Relaxed structures from a DFT study of interstitial C at the coherent twin boundary on (112) in Nb (Im-3m)

They can include metastable forms and reference structures, such as a clean host or a free molecule. Learned potentials proposed many of the starting structures, and made any amorphous part.

A guest at one site (CNb156), relaxed in r2SCAN with the slip held:
157
Lattice="0 -9.3442 0 8.5832 4.6721 0 0 0 35.1298" pbc="T T T"
Nb 0.482 -6.983 0.656
Nb 3.343 -6.984 0.655
Nb 0.484 -2.311 0.655
Nb 3.345 -2.312 0.654
Nb 6.205 -2.311 0.656
Nb 6.205 2.361 0.656
Nb 2.4 -4.646 1.997
Nb 5.262 -4.647 1.997
Nb 8.123 -4.647 1.998
Nb 2.4 0.024 1.997
Nb 5.261 0.026 1.998
Nb 8.122 0.026 1.998
Nb 1.452 -6.986 3.347
Nb 4.313 -6.987 3.347
Nb 1.453 -2.315 3.347
Nb 4.313 -2.316 3.347
Nb 7.174 -2.315 3.349
Nb 7.174 2.358 3.348
Nb 0.508 -4.657 4.698
Nb 3.369 -4.657 4.698
Nb 6.23 -4.657 4.699
Nb 0.509 0.015 4.699
Nb 3.37 0.014 4.698
Nb 6.23 0.014 4.698
Nb 2.404 -7 6.037
Nb 2.403 -2.33 6.04
Nb 5.265 -2.332 6.041
Nb 8.126 -2.329 6.039
Nb 5.264 2.343 6.038
Nb 8.124 2.343 6.039
Nb 1.471 -4.677 7.364
Nb 4.332 -4.676 7.365
Nb 7.192 -4.675 7.367
Nb 1.47 -0.005 7.365
Nb 4.33 -0.008 7.363
Nb 7.191 -0.007 7.365
Nb 0.65 -7.03 8.734
Nb 3.51 -7.028 8.732
Nb 0.643 -2.359 8.733
Nb 3.504 -2.359 8.738
Nb 6.37 -2.36 8.742
Nb 6.369 2.314 8.733
Nb 2.125 -4.707 10.091
Nb 4.987 -4.704 10.1
Nb 7.85 -4.709 10.101
Nb 2.124 -0.033 10.093
Nb 4.985 -0.035 10.092
Nb 7.849 -0.041 10.095
Nb 0.105 -7.05 11.487
Nb 2.962 -7.042 11.477
Nb 0.099 -2.379 11.478
Nb 2.961 -2.369 11.488
Nb 5.828 -2.377 11.484
Nb 5.823 2.297 11.469
Nb 1.025 -4.698 12.793
Nb 3.897 -4.694 12.799
Nb 6.772 -4.709 12.805
Nb 1.045 -0.022 12.799
Nb 3.895 -0.012 12.792
Nb 6.749 -0.03 12.795
Nb 2.004 -2.313 14.13
Nb 4.883 -2.328 14.128
Nb 4.831 2.342 14.134
Nb 7.708 2.329 14.127
Nb 1.969 -6.992 14.157
Nb 7.726 -2.328 14.166
Nb 2.927 -4.603 15.437
Nb 0.022 -4.589 15.483
Nb 5.788 -4.641 15.494
Nb 0.072 0.038 15.508
Nb 2.912 0.099 15.497
Nb 5.741 0.067 15.507
Nb 0.992 -2.172 16.815
Nb 3.89 -2.205 16.837
Nb 6.659 2.462 16.824
Nb 3.768 -6.875 16.87
Nb 6.669 -2.276 16.866
Nb 0.879 -6.809 16.996
Nb 2.041 -4.321 18.08
Nb 7.585 -4.686 18.219
Nb 4.803 -4.626 18.228
Nb 1.874 0.128 18.244
Nb 4.65 0.15 18.24
Nb 7.481 0.163 18.18
C 0.505 -5.488 18.933
Nb 2.62 -6.839 19.55
Nb 5.582 -2.314 19.604
Nb 2.871 -2.223 19.607
Nb 5.643 2.363 19.577
Nb 8.553 2.418 19.587
Nb 8.258 -2.53 19.747
Nb 3.748 -4.68 20.944
Nb 0.881 -4.641 20.9
Nb 6.606 -4.766 20.992
Nb 0.931 -0.063 21.002
Nb 3.772 0.027 20.958
Nb 6.592 0.008 20.966
Nb 1.845 -7.04 22.302
Nb 1.917 -2.351 22.334
Nb 4.745 -2.405 22.325
Nb 4.722 2.296 22.286
Nb 7.621 2.265 22.32
Nb 7.56 -2.402 22.387
Nb 2.865 -4.74 23.644
Nb 5.735 -0.058 23.642
Nb 5.723 -4.779 23.663
Nb 0.016 -4.726 23.672
Nb 0.022 -0.092 23.668
Nb 2.891 -0.059 23.656
Nb 0.992 -7.079 24.971
Nb 3.842 -7.086 24.957
Nb 0.997 -2.406 24.986
Nb 3.853 -2.417 24.975
Nb 6.713 -2.42 24.973
Nb 6.712 2.251 24.984
Nb 1.857 -4.737 26.344
Nb 4.721 -4.746 26.342
Nb 4.709 -0.064 26.344
Nb 7.584 -4.745 26.351
Nb 1.854 -0.063 26.356
Nb 7.577 -0.061 26.351
Nb 0.408 -7.054 27.709
Nb 3.266 -7.056 27.71
Nb 0.396 -2.388 27.713
Nb 3.264 -2.388 27.699
Nb 6.13 -2.385 27.701
Nb 6.118 2.285 27.715
Nb 2.405 -4.703 29.088
Nb 5.268 -4.697 29.086
Nb 8.128 -4.698 29.091
Nb 2.407 -0.029 29.089
Nb 5.267 -0.031 29.087
Nb 8.125 -0.03 29.092
Nb 1.459 -7.021 30.408
Nb 1.459 -2.35 30.406
Nb 4.32 -2.349 30.4
Nb 7.181 -2.348 30.405
Nb 4.32 2.324 30.408
Nb 7.18 2.324 30.41
Nb 0.482 -4.673 31.746
Nb 3.343 -4.673 31.743
Nb 6.204 -4.672 31.743
Nb 0.483 -0.001 31.745
Nb 3.343 -0.002 31.743
Nb 6.203 -0.001 31.745
Nb 2.38 -6.999 33.093
Nb 2.382 -2.328 33.091
Nb 5.241 -2.327 33.093
Nb 8.102 -2.326 33.095
Nb 5.241 2.345 33.095
Nb 8.103 2.345 33.095
Nb 1.425 -4.654 34.444
Nb 4.286 -4.654 34.443
Nb 7.147 -4.654 34.444
Nb 1.425 0.019 34.443
Nb 4.286 0.018 34.444
Nb 7.147 0.019 34.445
